Relaxed structures: ScZn2Te3F

In ScZn2Te3F, every Te atom was replaced by S or Se. Each began in the structure of ScZn2Te3F, and the atoms and the lattice relaxed within its symmetry.

ScZn2Te3F (P-6m2), unstable to distortion according to a learned potential, relaxed in optB88-vdW (CP2K):
{"group": "P-6m2", "cell": {"a": 4.023, "c": 11.052}, "sites": [["F", "1b", 0, 0, 0.5], ["Sc", "1f", "2/3", "1/3", 0.5], ["Te", "1e", "2/3", "1/3", 0], ["Te", "2h", "1/3", "2/3", 0.3072], ["Zn", "2g", 0, 0, 0.1555]]}

ScZn2S3F (P-6m2), unstable to distortion according to a learned potential, relaxed in optB88-vdW (CP2K):
{"group": "P-6m2", "cell": {"a": 3.667, "c": 9.591}, "sites": [["F", "1b", 0, 0, 0.5], ["S", "1e", "2/3", "1/3", 0], ["S", "2h", "1/3", "2/3", 0.3033], ["Sc", "1f", "2/3", "1/3", 0.5], ["Zn", "2g", 0, 0, 0.1547]]}

ScZn2Se3F (P-6m2), unstable to distortion according to a learned potential, relaxed in optB88-vdW (CP2K):
{"group": "P-6m2", "cell": {"a": 3.803, "c": 10.138}, "sites": [["F", "1b", 0, 0, 0.5], ["Sc", "1f", "2/3", "1/3", 0.5], ["Se", "1e", "2/3", "1/3", 0], ["Se", "2h", "1/3", "2/3", 0.305], ["Zn", "2g", 0, 0, 0.155]]}
